Relaxed structures from a DFT study of Mo(HF)N adsorbed on Mo/N-terminated β-Mo2N(001)

They can include metastable forms and reference structures, such as a clean host or a free molecule. Learned potentials proposed many of the starting structures, and made any amorphous part.

A slab (FHMo73N37), relaxed in rev-vdW-DF2 with the first 72 atoms held:
112
Lattice="12.0037 0 0 -3.0009 9.0027 0 0 0 27.5" pbc="T T F"
Mo 1.511 1.5 6
Mo 7.512 1.5 6
Mo -1.49 4.501 6
Mo 4.511 4.501 6
Mo 1.51 7.502 6
Mo 7.512 7.502 6
N 0.01 0 6.094
N 6.012 0 6.094
N 3.011 3.001 6.094
N 9.013 3.001 6.094
N 0.01 6.002 6.094
N 6.012 6.002 6.094
Mo 4.511 1.5 6.189
Mo 10.513 1.5 6.189
Mo 1.511 4.501 6.189
Mo 7.512 4.501 6.189
Mo -1.49 7.502 6.189
Mo 4.511 7.502 6.189
Mo 3.011 0 7.997
Mo 9.013 0 7.997
Mo 0.01 3.001 7.997
Mo 6.012 3.001 7.997
Mo 3.011 6.002 7.997
Mo 9.013 6.002 7.997
N 1.511 1.5 8.091
N 7.512 1.5 8.091
N -1.49 4.501 8.091
N 4.511 4.501 8.091
N 1.51 7.502 8.091
N 7.512 7.502 8.091
Mo 0.01 0 8.185
Mo 6.012 0 8.185
Mo 3.011 3.001 8.185
Mo 9.013 3.001 8.185
Mo 0.01 6.002 8.185
Mo 6.012 6.002 8.185
Mo 4.511 1.5 9.993
Mo 10.513 1.5 9.993
Mo 1.511 4.501 9.993
Mo 7.512 4.501 9.993
Mo -1.49 7.502 9.993
Mo 4.511 7.502 9.993
N 3.011 0 10.088
N 9.013 0 10.088
N 0.01 3.001 10.088
N 6.012 3.001 10.088
N 3.011 6.002 10.088
N 9.013 6.002 10.088
Mo 1.511 1.5 10.182
Mo 7.512 1.5 10.182
Mo -1.49 4.501 10.182
Mo 4.511 4.501 10.182
Mo 1.51 7.502 10.182
Mo 7.512 7.502 10.182
Mo 0.01 0 11.99
Mo 6.012 0 11.99
Mo 3.011 3.001 11.99
Mo 9.013 3.001 11.99
Mo 0.01 6.002 11.99
Mo 6.012 6.002 11.99
N 4.511 1.5 12.084
N 10.513 1.5 12.084
N 1.511 4.501 12.084
N 7.512 4.501 12.084
N -1.49 7.502 12.084
N 4.511 7.502 12.084
Mo 3.011 0 12.178
Mo 9.013 0 12.178
Mo 0.01 3.001 12.178
Mo 6.012 3.001 12.178
Mo 3.011 6.002 12.178
Mo 9.013 6.002 12.178
N 6.029 0.006 14.033
N 6.032 5.978 14.041
Mo 1.49 1.564 14.14
N 3.006 3.005 14.07
N 9.021 2.997 14.067
Mo 4.525 4.478 14.096
N 0.008 6.016 14.053
Mo 1.512 7.526 14.131
N -2.999 9.001 14.06
Mo 4.567 1.53 14.224
Mo 7.479 1.52 14.172
Mo -1.501 4.518 14.163
Mo -1.562 7.427 14.221
Mo 4.526 7.473 14.237
Mo 7.508 7.494 14.165
Mo 10.533 1.507 14.266
Mo 1.511 4.499 14.255
Mo 7.555 4.527 14.257
Mo -0.008 3.006 15.994
Mo -0.001 5.972 16.046
Mo 3.013 6.043 15.963
Mo 9.004 5.995 15.992
Mo 6.05 6.054 16.036
Mo -0.041 8.981 16.009
Mo 6.026 8.997 15.989
Mo 6.129 0.007 16.099
Mo 3.092 2.874 16.138
Mo 5.881 2.937 16.131
Mo 9.024 2.997 16.06
Mo -2.958 8.982 16.053
N 4.507 4.624 16.162
N 1.427 1.541 16.303
N 7.593 1.516 16.339
N 1.507 7.465 16.253
N 10.491 4.516 16.35
N 7.544 7.517 16.351
N 4.478 2.573 17.665
Mo 4.423 0.758 17.8
H -0.081 8.254 18.461
F 0.528 8.329 19.287

A slab (FHMo73N37), relaxed in rev-vdW-DF2 with the first 72 atoms held:
112
Lattice="12.0037 0 0 -3.0009 9.0027 0 0 0 27.5" pbc="T T F"
Mo 1.511 1.5 6
Mo 7.512 1.5 6
Mo -1.49 4.501 6
Mo 4.511 4.501 6
Mo 1.51 7.502 6
Mo 7.512 7.502 6
N 0.01 0 6.094
N 6.012 0 6.094
N 3.011 3.001 6.094
N 9.013 3.001 6.094
N 0.01 6.002 6.094
N 6.012 6.002 6.094
Mo 4.511 1.5 6.189
Mo 10.513 1.5 6.189
Mo 1.511 4.501 6.189
Mo 7.512 4.501 6.189
Mo -1.49 7.502 6.189
Mo 4.511 7.502 6.189
Mo 3.011 0 7.997
Mo 9.013 0 7.997
Mo 0.01 3.001 7.997
Mo 6.012 3.001 7.997
Mo 3.011 6.002 7.997
Mo 9.013 6.002 7.997
N 1.511 1.5 8.091
N 7.512 1.5 8.091
N -1.49 4.501 8.091
N 4.511 4.501 8.091
N 1.51 7.502 8.091
N 7.512 7.502 8.091
Mo 0.01 0 8.185
Mo 6.012 0 8.185
Mo 3.011 3.001 8.185
Mo 9.013 3.001 8.185
Mo 0.01 6.002 8.185
Mo 6.012 6.002 8.185
Mo 4.511 1.5 9.993
Mo 10.513 1.5 9.993
Mo 1.511 4.501 9.993
Mo 7.512 4.501 9.993
Mo -1.49 7.502 9.993
Mo 4.511 7.502 9.993
N 3.011 0 10.088
N 9.013 0 10.088
N 0.01 3.001 10.088
N 6.012 3.001 10.088
N 3.011 6.002 10.088
N 9.013 6.002 10.088
Mo 1.511 1.5 10.182
Mo 7.512 1.5 10.182
Mo -1.49 4.501 10.182
Mo 4.511 4.501 10.182
Mo 1.51 7.502 10.182
Mo 7.512 7.502 10.182
Mo 0.01 0 11.99
Mo 6.012 0 11.99
Mo 3.011 3.001 11.99
Mo 9.013 3.001 11.99
Mo 0.01 6.002 11.99
Mo 6.012 6.002 11.99
N 4.511 1.5 12.084
N 10.513 1.5 12.084
N 1.511 4.501 12.084
N 7.512 4.501 12.084
N -1.49 7.502 12.084
N 4.511 7.502 12.084
Mo 3.011 0 12.178
Mo 9.013 0 12.178
Mo 0.01 3.001 12.178
Mo 6.012 3.001 12.178
Mo 3.011 6.002 12.178
Mo 9.013 6.002 12.178
N 3.007 2.984 14.03
N 9.02 2.999 14.045
N 0.001 0.005 14.065
Mo -1.477 4.492 14.094
Mo 4.509 4.479 14.13
N 0.004 6.007 14.074
N 6.01 5.991 14.055
Mo 1.469 7.498 14.142
N 3.031 8.991 14.057
Mo 1.482 1.544 14.168
Mo 4.534 1.472 14.239
Mo 7.524 1.508 14.164
Mo 1.482 4.452 14.225
Mo 7.492 7.517 14.163
Mo 4.589 7.562 14.224
Mo 10.481 1.471 14.257
Mo 7.51 4.5 14.258
Mo -1.481 7.509 14.263
Mo 9.016 0.003 15.988
Mo 6.007 2.994 15.987
Mo 8.954 2.96 16.043
Mo 3.045 6.025 16.024
Mo 8.985 6.024 15.964
Mo 0.017 8.998 15.997
Mo 3.024 8.989 16.045
Mo 2.975 2.908 16.097
Mo 0.067 3.143 16.131
Mo 0.139 5.931 16.144
Mo 6.046 6.019 16.053
Mo -2.972 8.986 16.056
N 4.584 4.47 16.244
N 10.373 4.524 16.159
N 1.478 1.443 16.345
N 1.501 7.574 16.306
N 7.499 1.462 16.351
N 7.501 7.534 16.354
N 0.424 4.551 17.662
Mo 2.242 4.59 17.825
H 3.838 6.035 18.459
F 3.726 5.439 19.286

A slab (FHMo73N37), relaxed in rev-vdW-DF2 with the first 72 atoms held:
112
Lattice="12.0037 0 0 -3.0009 9.0027 0 0 0 27.5" pbc="T T F"
Mo 1.511 1.5 6
Mo 7.512 1.5 6
Mo -1.49 4.501 6
Mo 4.511 4.501 6
Mo 1.51 7.502 6
Mo 7.512 7.502 6
N 0.01 0 6.094
N 6.012 0 6.094
N 3.011 3.001 6.094
N 9.013 3.001 6.094
N 0.01 6.002 6.094
N 6.012 6.002 6.094
Mo 4.511 1.5 6.189
Mo 10.513 1.5 6.189
Mo 1.511 4.501 6.189
Mo 7.512 4.501 6.189
Mo -1.49 7.502 6.189
Mo 4.511 7.502 6.189
Mo 3.011 0 7.997
Mo 9.013 0 7.997
Mo 0.01 3.001 7.997
Mo 6.012 3.001 7.997
Mo 3.011 6.002 7.997
Mo 9.013 6.002 7.997
N 1.511 1.5 8.091
N 7.512 1.5 8.091
N -1.49 4.501 8.091
N 4.511 4.501 8.091
N 1.51 7.502 8.091
N 7.512 7.502 8.091
Mo 0.01 0 8.185
Mo 6.012 0 8.185
Mo 3.011 3.001 8.185
Mo 9.013 3.001 8.185
Mo 0.01 6.002 8.185
Mo 6.012 6.002 8.185
Mo 4.511 1.5 9.993
Mo 10.513 1.5 9.993
Mo 1.511 4.501 9.993
Mo 7.512 4.501 9.993
Mo -1.49 7.502 9.993
Mo 4.511 7.502 9.993
N 3.011 0 10.088
N 9.013 0 10.088
N 0.01 3.001 10.088
N 6.012 3.001 10.088
N 3.011 6.002 10.088
N 9.013 6.002 10.088
Mo 1.511 1.5 10.182
Mo 7.512 1.5 10.182
Mo -1.49 4.501 10.182
Mo 4.511 4.501 10.182
Mo 1.51 7.502 10.182
Mo 7.512 7.502 10.182
Mo 0.01 0 11.99
Mo 6.012 0 11.99
Mo 3.011 3.001 11.99
Mo 9.013 3.001 11.99
Mo 0.01 6.002 11.99
Mo 6.012 6.002 11.99
N 4.511 1.5 12.084
N 10.513 1.5 12.084
N 1.511 4.501 12.084
N 7.512 4.501 12.084
N -1.49 7.502 12.084
N 4.511 7.502 12.084
Mo 3.011 0 12.178
Mo 9.013 0 12.178
Mo 0.01 3.001 12.178
Mo 6.012 3.001 12.178
Mo 3.011 6.002 12.178
Mo 9.013 6.002 12.178
N 0.012 0.017 14.013
N 6.007 0.002 14.044
N 3.02 2.994 14.062
N 8.996 3.013 14.06
N 0.015 5.998 14.076
N 6.02 6.012 14.055
Mo 1.492 7.519 14.081
Mo 7.526 7.535 14.14
Mo 1.511 1.468 14.153
Mo 7.497 1.498 14.167
Mo -1.456 4.515 14.162
Mo 4.535 4.477 14.162
Mo 7.447 4.451 14.233
Mo -1.479 7.528 14.245
Mo 4.547 1.528 14.252
Mo 10.501 1.538 14.253
Mo 1.494 4.481 14.263
Mo 4.519 7.508 14.252
Mo 3.044 5.975 15.949
Mo 6.078 0.041 16.042
Mo 8.995 0.001 15.98
Mo 0.02 3.018 15.996
Mo 6.011 2.992 15.986
Mo 9.015 3.007 16.046
Mo 5.957 5.987 16.047
Mo 9.004 6.021 16.022
Mo 0.011 0.032 16.115
Mo 3.011 3.011 16.053
Mo -0.115 6.057 16.144
N 1.669 7.474 16.133
Mo -0.035 8.862 16.131
N 1.533 1.544 16.288
N 10.513 4.437 16.328
N 7.413 7.508 16.257
N 7.534 1.54 16.363
N 4.525 4.46 16.36
N -0.32 7.463 17.659
Mo -2.118 7.42 17.933
H 11.963 0.069 17.971
F 9.119 7.059 19.629

A slab (FHMo73N37), relaxed in rev-vdW-DF2 with the first 72 atoms held:
112
Lattice="12.0037 0 0 -3.0009 9.0027 0 0 0 27.5" pbc="T T F"
Mo 1.511 1.5 6
Mo 7.512 1.5 6
Mo -1.49 4.501 6
Mo 4.511 4.501 6
Mo 1.51 7.502 6
Mo 7.512 7.502 6
N 0.01 0 6.094
N 6.012 0 6.094
N 3.011 3.001 6.094
N 9.013 3.001 6.094
N 0.01 6.002 6.094
N 6.012 6.002 6.094
Mo 4.511 1.5 6.189
Mo 10.513 1.5 6.189
Mo 1.511 4.501 6.189
Mo 7.512 4.501 6.189
Mo -1.49 7.502 6.189
Mo 4.511 7.502 6.189
Mo 3.011 0 7.997
Mo 9.013 0 7.997
Mo 0.01 3.001 7.997
Mo 6.012 3.001 7.997
Mo 3.011 6.002 7.997
Mo 9.013 6.002 7.997
N 1.511 1.5 8.091
N 7.512 1.5 8.091
N -1.49 4.501 8.091
N 4.511 4.501 8.091
N 1.51 7.502 8.091
N 7.512 7.502 8.091
Mo 0.01 0 8.185
Mo 6.012 0 8.185
Mo 3.011 3.001 8.185
Mo 9.013 3.001 8.185
Mo 0.01 6.002 8.185
Mo 6.012 6.002 8.185
Mo 4.511 1.5 9.993
Mo 10.513 1.5 9.993
Mo 1.511 4.501 9.993
Mo 7.512 4.501 9.993
Mo -1.49 7.502 9.993
Mo 4.511 7.502 9.993
N 3.011 0 10.088
N 9.013 0 10.088
N 0.01 3.001 10.088
N 6.012 3.001 10.088
N 3.011 6.002 10.088
N 9.013 6.002 10.088
Mo 1.511 1.5 10.182
Mo 7.512 1.5 10.182
Mo -1.49 4.501 10.182
Mo 4.511 4.501 10.182
Mo 1.51 7.502 10.182
Mo 7.512 7.502 10.182
Mo 0.01 0 11.99
Mo 6.012 0 11.99
Mo 3.011 3.001 11.99
Mo 9.013 3.001 11.99
Mo 0.01 6.002 11.99
Mo 6.012 6.002 11.99
N 4.511 1.5 12.084
N 10.513 1.5 12.084
N 1.511 4.501 12.084
N 7.512 4.501 12.084
N -1.49 7.502 12.084
N 4.511 7.502 12.084
Mo 3.011 0 12.178
Mo 9.013 0 12.178
Mo 0.01 3.001 12.178
Mo 6.012 3.001 12.178
Mo 3.011 6.002 12.178
Mo 9.013 6.002 12.178
N 0.004 -0.001 14.043
N 6.012 0.015 14.028
N 2.99 3.013 14.053
N 9.026 2.996 14.062
Mo 4.549 4.51 14.142
N 0.022 6.018 14.058
N 6.018 5.995 14.079
Mo 7.502 7.511 14.087
Mo 1.498 1.495 14.158
Mo 4.491 1.528 14.242
Mo 7.538 1.459 14.156
Mo 1.433 4.447 14.228
Mo -1.467 4.485 14.158
Mo 1.521 7.517 14.188
Mo 4.528 7.539 14.225
Mo 10.547 1.53 14.255
Mo 7.501 4.493 14.26
Mo -1.49 7.502 14.256
Mo 0.071 0.043 16.042
Mo 3.002 0.014 15.993
Mo 0.006 2.996 15.988
Mo 3.006 3.012 16.041
Mo 6.007 3.013 15.995
Mo 3.005 5.995 16.018
Mo 9.034 5.976 15.963
Mo 6.065 0.09 16.1
Mo 8.991 3.014 16.053
Mo -0.062 5.988 16.055
N 7.655 7.481 16.148
Mo 5.962 8.859 16.136
Mo 5.882 6.076 16.154
N 7.541 1.562 16.338
N 4.517 4.433 16.319
N 1.413 7.52 16.348
N 1.524 1.543 16.351
N 10.514 4.458 16.354
N 5.624 7.466 17.669
Mo 3.793 7.448 17.816
H 1.363 7.429 18.153
F 1.85 7.406 19.016

A slab (FHMo73N37), relaxed in rev-vdW-DF2 with the first 72 atoms held:
112
Lattice="12.0037 0 0 -3.0009 9.0027 0 0 0 27.5" pbc="T T F"
Mo 1.511 1.5 6
Mo 7.512 1.5 6
Mo -1.49 4.501 6
Mo 4.511 4.501 6
Mo 1.51 7.502 6
Mo 7.512 7.502 6
N 0.01 0 6.094
N 6.012 0 6.094
N 3.011 3.001 6.094
N 9.013 3.001 6.094
N 0.01 6.002 6.094
N 6.012 6.002 6.094
Mo 4.511 1.5 6.189
Mo 10.513 1.5 6.189
Mo 1.511 4.501 6.189
Mo 7.512 4.501 6.189
Mo -1.49 7.502 6.189
Mo 4.511 7.502 6.189
Mo 3.011 0 7.997
Mo 9.013 0 7.997
Mo 0.01 3.001 7.997
Mo 6.012 3.001 7.997
Mo 3.011 6.002 7.997
Mo 9.013 6.002 7.997
N 1.511 1.5 8.091
N 7.512 1.5 8.091
N -1.49 4.501 8.091
N 4.511 4.501 8.091
N 1.51 7.502 8.091
N 7.512 7.502 8.091
Mo 0.01 0 8.185
Mo 6.012 0 8.185
Mo 3.011 3.001 8.185
Mo 9.013 3.001 8.185
Mo 0.01 6.002 8.185
Mo 6.012 6.002 8.185
Mo 4.511 1.5 9.993
Mo 10.513 1.5 9.993
Mo 1.511 4.501 9.993
Mo 7.512 4.501 9.993
Mo -1.49 7.502 9.993
Mo 4.511 7.502 9.993
N 3.011 0 10.088
N 9.013 0 10.088
N 0.01 3.001 10.088
N 6.012 3.001 10.088
N 3.011 6.002 10.088
N 9.013 6.002 10.088
Mo 1.511 1.5 10.182
Mo 7.512 1.5 10.182
Mo -1.49 4.501 10.182
Mo 4.511 4.501 10.182
Mo 1.51 7.502 10.182
Mo 7.512 7.502 10.182
Mo 0.01 0 11.99
Mo 6.012 0 11.99
Mo 3.011 3.001 11.99
Mo 9.013 3.001 11.99
Mo 0.01 6.002 11.99
Mo 6.012 6.002 11.99
N 4.511 1.5 12.084
N 10.513 1.5 12.084
N 1.511 4.501 12.084
N 7.512 4.501 12.084
N -1.49 7.502 12.084
N 4.511 7.502 12.084
Mo 3.011 0 12.178
Mo 9.013 0 12.178
Mo 0.01 3.001 12.178
Mo 6.012 3.001 12.178
Mo 3.011 6.002 12.178
Mo 9.013 6.002 12.178
N 3.005 3 14.043
N 9.013 3.015 14.028
N 6.024 0.017 14.058
Mo 1.5 1.51 14.085
N 0.024 5.997 14.062
N 5.991 6.013 14.054
Mo 7.55 7.511 14.143
N -2.985 8.996 14.08
Mo 7.522 1.516 14.19
Mo 10.53 1.537 14.226
Mo -1.467 4.46 14.155
Mo 4.497 4.497 14.158
Mo 7.493 4.529 14.242
Mo 4.434 7.448 14.228
Mo 1.533 7.486 14.158
Mo 4.512 1.5 14.256
Mo 1.544 4.531 14.254
Mo -1.502 7.493 14.26
Mo 3.072 3.044 16.042
Mo 6.001 3.016 15.993
Mo 3.007 5.997 15.988
Mo 6.008 6.012 16.041
Mo 9.009 6.014 15.995
Mo 0.031 8.977 15.962
Mo 6.006 8.996 16.018
N 1.652 1.479 16.145
Mo -0.04 2.857 16.136
Mo 9.066 3.088 16.101
Mo -0.011 6.014 16.053
Mo 2.938 8.988 16.055
Mo 11.882 0.072 16.154
N -1.463 4.563 16.337
N 7.517 7.433 16.32
N 7.413 1.518 16.352
N 4.525 4.545 16.352
N 1.51 7.459 16.354
N -0.377 1.464 17.668
Mo 9.796 1.446 17.817
H 7.364 1.421 18.157
F 7.854 1.399 19.018
